Relaxed crystal structures

Ag2MgGeO4 (P2/m), relaxed in r2SCAN:
{"group": "P2/m", "cell": {"a": 5.206, "b": 2.978, "c": 6.471, "beta": 107.78}, "sites": [["Mg", "1a", 0, 0, 0], ["Ge", "1e", 0.5, 0.5, 0], ["Ag", "1g", 0.5, 0, 0.5], ["Ag", "1f", 0, 0.5, 0.5], ["O", "2m", 0.4122, 0, 0.1625], ["O", "2n", 0.8634, 0.5, 0.1585]]}

Ag2MgO4 (I41/amd), relaxed in r2SCAN:
{"group": "I4_1/amd", "origin": 2, "cell": {"a": 5.838, "c": 11.017}, "sites": [["Mg", "4a", 0, 0.75, 0.125], ["Ag", "8d", 0, 0, 0.5], ["O", "16h", 0, 0.4821, 0.2349]]}

AgMg15O16 (I4/mmm), relaxed in r2SCAN:
{"group": "I4/mmm", "cell": {"a": 8.432, "c": 8.596}, "sites": [["Ag", "2a", 0, 0, 0], ["Mg", "2b", 0, 0, 0.5], ["Mg", "4c", 0, 0.5, 0], ["Mg", "8h", 0.2513, 0.2513, 0], ["Mg", "16n", 0, 0.2497, 0.2533], ["O", "4e", 0, 0, 0.2719], ["O", "8i", 0.2586, 0, 0], ["O", "8j", 0.2468, 0.5, 0], ["O", "4d", 0, 0.5, 0.25], ["O", "8f", 0.25, 0.25, 0.25]]}

Ag2Mg29GeO32 (Cmmm), relaxed in r2SCAN:
{"group": "Cmmm", "cell": {"a": 12.08, "b": 11.978, "c": 8.512}, "sites": [["Ge", "2a", 0, 0, 0], ["Ag", "4g", 0.2622, 0, 0], ["Mg", "2b", 0.5, 0, 0], ["Mg", "4i", 0, 0.247, 0], ["Mg", "4e", 0.25, 0.25, 0], ["Mg", "2d", 0, 0, 0.5], ["Mg", "2c", 0.5, 0, 0.5], ["Mg", "4h", 0.2517, 0, 0.5], ["Mg", "4j", 0, 0.25, 0.5], ["Mg", "4f", 0.25, 0.25, 0.5], ["Mg", "16r", 0.1268, 0.125, 0.2531], ["Mg", "16r", 0.3758, 0.1258, 0.2495], ["O", "8p", 0.1063, 0.118, 0], ["O", "8p", 0.3831, 0.1421, 0], ["O", "8q", 0.1226, 0.1244, 0.5], ["O", "8q", 0.3761, 0.1268, 0.5], ["O", "4k", 0, 0, 0.2352], ["O", "4l", 0, 0.5, 0.2462], ["O", "8o", 0.2485, 0, 0.2711], ["O", "8n", 0, 0.2472, 0.2551], ["O", "8m", 0.25, 0.25, 0.2462]]}

Ag2GeO3 (Cmc21), relaxed in r2SCAN:
{"group": "Cmc2_1", "cell": {"a": 11.52, "b": 6.094, "c": 5}, "sites": [["Ag", "8b", 0.1964, 0.3507, 0], ["Ge", "4a", 0, 0.1607, 0.5358], ["O", "8b", 0.1262, 0.3001, 0.4585], ["O", "4a", 0, 0.1076, 0.8891]]}

AgGe23O47 (Pm), relaxed in r2SCAN:
{"group": "Pm", "cell": {"a": 6.269, "b": 12.531, "c": 8.641, "beta": 90.35}, "sites": [["Ag", "1a", 0.05, 0, 0.0204], ["Ge", "1a", 0.9713, 0, 0.3579], ["Ge", "1a", -0.012, 0, 0.6805], ["Ge", "1a", 0.5387, 0, 0.1647], ["Ge", "1a", 0.4804, 0, 0.4987], ["Ge", "1a", 0.5042, 0, 0.8269], ["O", "1a", 0.8185, 0, 0.1868], ["O", "1a", 0.1793, 0, 0.5034], ["O", "1a", 0.7872, 0, 0.5101], ["O", "1a", 0.2105, 0, 0.8174], ["O", "1a", 0.7899, 0, 0.8266], ["O", "2c", 0.4931, 0.0954, 0.005], ["O", "2c", 0.4814, 0.095, 0.3271], ["O", "2c", 0.4913, 0.0989, 0.6599], ["O", "2c", 0.0048, 0.163, 0.0037], ["O", "2c", 0.0066, 0.1503, 0.3332], ["O", "2c", -0.0019, 0.154, 0.6682], ["Ge", "2c", 0.4993, 0.2509, 0.0004], ["Ge", "2c", 0.4978, 0.2521, 0.3328], ["Ge", "2c", 0.4997, 0.2495, 0.6662], ["Ge", "2c", -0.0002, 0.2535, 0.1666], ["Ge", "2c", 0.0007, 0.2491, 0.5015], ["Ge", "2c", 0.0001, 0.2515, 0.8347], ["O", "2c", 0.3064, 0.2539, 0.1673], ["O", "2c", 0.3057, 0.2516, 0.499], ["O", "2c", 0.3072, 0.2511, 0.8333], ["O", "2c", 0.6927, 0.2491, 0.1684], ["O", "2c", 0.6933, 0.2479, 0.4978], ["O", "2c", 0.6922, 0.2487, 0.8341], ["O", "2c", -0.0027, 0.3514, 0], ["O", "2c", -0.0014, 0.3458, 0.3348], ["O", "2c", -0.0012, 0.3469, 0.6666], ["O", "2c", 0.5017, 0.4035, 0.0002], ["O", "2c", 0.5014, 0.4037, 0.3341], ["O", "2c", 0.5016, 0.4029, 0.6659], ["Ge", "1b", -0.0002, 0.5, -0.0002], ["Ge", "1b", 0.0002, 0.5, 0.3339], ["Ge", "1b", 0.0005, 0.5, 0.6668], ["Ge", "1b", 0.5005, 0.5, 0.167], ["Ge", "1b", 0.501, 0.5, 0.5005], ["Ge", "1b", 0.501, 0.5, 0.8328], ["O", "1b", 0.1944, 0.5, 0.1686], ["O", "1b", 0.194, 0.5, 0.5], ["O", "1b", 0.1953, 0.5, 0.8324], ["O", "1b", 0.8063, 0.5, 0.1686], ["O", "1b", 0.8074, 0.5, 0.4997], ["O", "1b", 0.806, 0.5, 0.8317]]}

AgMgGe22O47 (Pm), relaxed in r2SCAN:
{"group": "Pm", "cell": {"a": 6.293, "b": 18.811, "c": 5.751, "beta": 89.9}, "sites": [["Ag", "1a", 0.008, 0, 0.0024], ["Mg", "1a", -0.0097, 0, 0.5131], ["Ge", "1a", 0.5363, 0, 0.2509], ["Ge", "1a", 0.4777, 0, 0.7568], ["O", "1a", 0.8108, 0, 0.2555], ["O", "1a", 0.1988, 0, 0.7434], ["O", "1a", 0.7613, 0, 0.7352], ["O", "2c", 0.4781, 0.0643, 0.0142], ["O", "2c", 0.4788, 0.0641, 0.4898], ["O", "2c", 0.0052, 0.1054, 0.0015], ["O", "2c", 0.0047, 0.1065, 0.4957], ["Ge", "2c", 0.4967, 0.1681, 0.0011], ["Ge", "2c", 0.4968, 0.1678, 0.4991], ["Ge", "2c", -0.0023, 0.1694, 0.2541], ["Ge", "2c", -0.001, 0.1677, 0.7442], ["O", "2c", 0.3045, 0.1714, 0.25], ["O", "2c", 0.3062, 0.1683, 0.7502], ["O", "2c", 0.6904, 0.1665, 0.2497], ["O", "2c", 0.6897, 0.1642, 0.7501], ["O", "2c", -0.0052, 0.2318, -0.002], ["O", "2c", -0.0054, 0.2348, 0.5012], ["O", "2c", 0.5028, 0.2698, -0.001], ["O", "2c", 0.5029, 0.2697, 0.5008], ["Ge", "2c", 0.0001, 0.3342, -0.0004], ["Ge", "2c", 0, 0.3348, 0.5001], ["Ge", "2c", 0.5006, 0.334, 0.2498], ["Ge", "2c", 0.5007, 0.3343, 0.75], ["O", "2c", 0.194, 0.3337, 0.2492], ["O", "2c", 0.1942, 0.334, 0.7504], ["O", "2c", 0.8067, 0.3349, 0.2491], ["O", "2c", 0.8066, 0.3354, 0.7507], ["O", "2c", 0.4997, 0.3984, 0.0001], ["O", "2c", 0.4998, 0.3983, 0.4996], ["O", "2c", 0.0016, 0.4359, 0], ["O", "2c", 0.0015, 0.4359, 0.4998], ["Ge", "1b", 0.5008, 0.5, 0], ["Ge", "1b", 0.5009, 0.5, 0.4998], ["Ge", "1b", 0.0012, 0.5, 0.2495], ["Ge", "1b", 0.0012, 0.5, 0.7502], ["O", "1b", 0.3074, 0.5, 0.2501], ["O", "1b", 0.3075, 0.5, 0.7498], ["O", "1b", 0.6946, 0.5, 0.2499], ["O", "1b", 0.6946, 0.5, 0.7497]]}

AgMgGe22O46 (P2/m), relaxed in r2SCANh:
{"group": "P2/m", "cell": {"a": 6.843, "b": 12.411, "c": 8.663, "beta": 114.35}, "sites": [["Ag", "1a", 0, 0, 0], ["Mg", "1d", 0.5, 0, 0], ["Ge", "2m", 0.0384, 0, 0.3606], ["Ge", "2m", 0.494, 0, 0.3275], ["O", "2m", 0.1975, 0, 0.2482], ["O", "2m", 0.1969, 0, 0.5809], ["O", "4o", 0.4924, 0.0991, 0.1697], ["O", "2l", 0.5, 0.0964, 0.5], ["O", "2i", 0, 0.1624, 0], ["O", "4o", -0.0054, 0.1488, 0.329], ["Ge", "4o", 0.4984, 0.2478, 0.1671], ["Ge", "2l", 0.5, 0.2503, 0.5], ["Ge", "4o", -0.0001, 0.2534, 0.1659], ["Ge", "2k", 0, 0.2495, 0.5], ["O", "4o", 0.3051, 0.2527, 0.2711], ["O", "4o", 0.3034, 0.2495, 0.5998], ["O", "4o", 0.3058, 0.2501, 0.9342], ["O", "2i", 0, 0.3512, 0], ["O", "4o", -0.0016, 0.3456, 0.3339], ["O", "4o", 0.499, 0.4026, 0.1669], ["O", "2l", 0.5, 0.4033, 0.5], ["Ge", "1b", 0, 0.5, 0], ["Ge", "2n", -0.0008, 0.5, 0.3336], ["Ge", "1e", 0.5, 0.5, 0], ["Ge", "2n", 0.4986, 0.5, 0.3328], ["O", "2n", 0.1929, 0.5, 0.2326], ["O", "2n", 0.1933, 0.5, 0.5639], ["O", "2n", 0.1943, 0.5, 0.8962]]}

AgMgGe22O46 (P-1), relaxed in r2SCAN:
{"group": "P-1", "cell": {"a": 5.719, "b": 8.931, "c": 19.009, "alpha": 44.86, "beta": 90.13, "gamma": 90.08}, "sites": [["Ag", "1a", 0, 0, 0], ["Mg", "1d", 0.5, 0, 0], ["Ge", "2i", 0.2483, -0.002, 0.1831], ["Ge", "2i", 0.7486, -0.0018, 0.164], ["Ge", "2i", -0.0053, -0.0029, 0.3376], ["Ge", "2i", 0.5041, -0.0043, 0.3379], ["Ge", "2i", 0.2501, 0.0003, 0.4986], ["Ge", "1c", 0, 0.5, 0], ["Ge", "1e", 0.5, 0.5, 0], ["Ge", "2i", 0.0005, 0.4974, 0.3342], ["Ge", "2i", 0.4982, 0.4977, 0.3344], ["Ge", "2i", 0.2528, 0.5071, 0.8298], ["Ge", "2i", 0.7483, 0.5065, 0.8314], ["Ge", "2i", 0.2497, 0.4994, 0.5006], ["O", "2i", 0.7326, -0.0004, 0.0708], ["O", "2i", 0.2488, -0.0066, 0.2774], ["O", "2i", 0.7493, -0.0065, 0.2716], ["O", "2i", 0.2499, -0.006, 0.4015], ["O", "2i", 0.7495, -0.0061, 0.402], ["O", "2i", 0.0087, 0.1891, 0.1033], ["O", "2i", 0.488, 0.1895, 0.1042], ["O", "2i", -0.0006, 0.1926, 0.4355], ["O", "2i", 0.5002, 0.1927, 0.4356], ["O", "2i", 0.992, 0.1928, 0.7695], ["O", "2i", 0.5115, 0.1933, 0.7682], ["O", "2i", 0.0009, 0.3286, 0.8903], ["O", "2i", 0.5003, 0.321, 0.8928], ["O", "2i", -0.0008, 0.2948, 0.236], ["O", "2i", 0.4996, 0.2943, 0.2361], ["O", "2i", 0, 0.3076, 0.5633], ["O", "2i", 0.5004, 0.308, 0.5632], ["O", "2i", 0.25, 0.4997, 0.0639], ["O", "2i", 0.7496, 0.4901, 0.0672], ["O", "2i", 0.2497, 0.4941, 0.2717], ["O", "2i", 0.7488, 0.4986, 0.271], ["O", "2i", 0.2492, 0.4988, 0.3989], ["O", "2i", 0.7498, 0.5035, 0.3968]]}

AgMgGe22O46 (P-1), relaxed in r2SCANh:
{"group": "P-1", "cell": {"a": 5.695, "b": 9.925, "c": 12.931, "alpha": 72.05, "beta": 77.4, "gamma": 90.02}, "sites": [["Ag", "1a", 0, 0, 0], ["Mg", "1d", 0.5, 0, 0], ["Ge", "2i", 0.7415, 0, 0.5003], ["Ge", "2i", 0.1126, -0.0023, 0.2712], ["Ge", "2i", 0.6273, -0.002, 0.2429], ["Ge", "2i", 0.9174, 0.3323, 0.1663], ["Ge", "2i", 0.4151, 0.3311, 0.167], ["Ge", "2i", 0.6687, 0.3364, 0.6656], ["Ge", "2i", 0.1667, 0.3367, 0.6659], ["Ge", "2i", 0.7896, 0.3378, 0.9168], ["Ge", "2i", 0.2956, 0.3372, 0.9141], ["Ge", "2i", 0.0417, 0.3323, 0.4165], ["Ge", "2i", 0.5414, 0.3313, 0.4168], ["O", "2i", 0.6803, -0.0015, 0.1049], ["O", "2i", 0.044, 0, 0.4096], ["O", "2i", 0.5494, -0.0001, 0.4013], ["O", "2i", 0.8996, 0.1246, 0.2168], ["O", "2i", 0.3795, 0.1248, 0.2186], ["O", "2i", 0.1332, 0.1297, 0.7188], ["O", "2i", 0.6523, 0.1298, 0.717], ["O", "2i", 0.0283, 0.2185, 0.943], ["O", "2i", 0.5286, 0.2134, 0.9449], ["O", "2i", 0.7743, 0.2018, 0.4508], ["O", "2i", 0.275, 0.2018, 0.4504], ["O", "2i", 0.2148, 0.3323, 0.0707], ["O", "2i", 0.7129, 0.3295, 0.0725], ["O", "2i", 0.1164, 0.3284, 0.2659], ["O", "2i", 0.6169, 0.3253, 0.2658], ["O", "2i", 0.465, 0.3316, 0.5701], ["O", "2i", 0.9665, 0.3349, 0.5685], ["O", "2i", 0.3712, 0.3365, 0.7599], ["O", "2i", 0.8702, 0.3397, 0.7599], ["O", "2i", 0.0596, 0.469, 0.8824], ["O", "2i", 0.5589, 0.4694, 0.8821], ["O", "2i", 0.806, 0.4593, 0.3856], ["O", "2i", 0.308, 0.4593, 0.3856]]}

AgMgGe22O46 (P-1), relaxed in r2SCAN:
{"group": "P-1", "cell": {"a": 5.717, "b": 9.965, "c": 12.982, "alpha": 72.06, "beta": 77.4, "gamma": 90.02}, "sites": [["Ag", "1a", 0, 0, 0], ["Mg", "1d", 0.5, 0, 0], ["Ge", "2i", 0.7416, 0, 0.5003], ["Ge", "2i", 0.1126, -0.0023, 0.2711], ["Ge", "2i", 0.6275, -0.002, 0.2428], ["Ge", "2i", 0.9174, 0.3324, 0.1663], ["Ge", "2i", 0.4151, 0.3312, 0.167], ["Ge", "2i", 0.6688, 0.3364, 0.6655], ["Ge", "2i", 0.1667, 0.3367, 0.6659], ["Ge", "2i", 0.7895, 0.3377, 0.9169], ["Ge", "2i", 0.2956, 0.3372, 0.9142], ["Ge", "2i", 0.0417, 0.3323, 0.4164], ["Ge", "2i", 0.5414, 0.3312, 0.4168], ["O", "2i", 0.6801, -0.0013, 0.1048], ["O", "2i", 0.0441, -0.0001, 0.4096], ["O", "2i", 0.5493, -0.0001, 0.4014], ["O", "2i", 0.8995, 0.1246, 0.2168], ["O", "2i", 0.3795, 0.1247, 0.2187], ["O", "2i", 0.1332, 0.1297, 0.7188], ["O", "2i", 0.6522, 0.1299, 0.7171], ["O", "2i", 0.0284, 0.2185, 0.9429], ["O", "2i", 0.5286, 0.2133, 0.9448], ["O", "2i", 0.7744, 0.2019, 0.4507], ["O", "2i", 0.275, 0.2018, 0.4504], ["O", "2i", 0.2148, 0.3321, 0.0708], ["O", "2i", 0.7128, 0.3294, 0.0726], ["O", "2i", 0.1165, 0.3285, 0.2657], ["O", "2i", 0.6169, 0.3254, 0.2657], ["O", "2i", 0.465, 0.3315, 0.5702], ["O", "2i", 0.9664, 0.335, 0.5685], ["O", "2i", 0.3712, 0.3366, 0.7598], ["O", "2i", 0.8702, 0.3398, 0.7599], ["O", "2i", 0.0595, 0.4689, 0.8825], ["O", "2i", 0.5588, 0.4693, 0.8822], ["O", "2i", 0.806, 0.4592, 0.3856], ["O", "2i", 0.308, 0.4592, 0.3856]]}
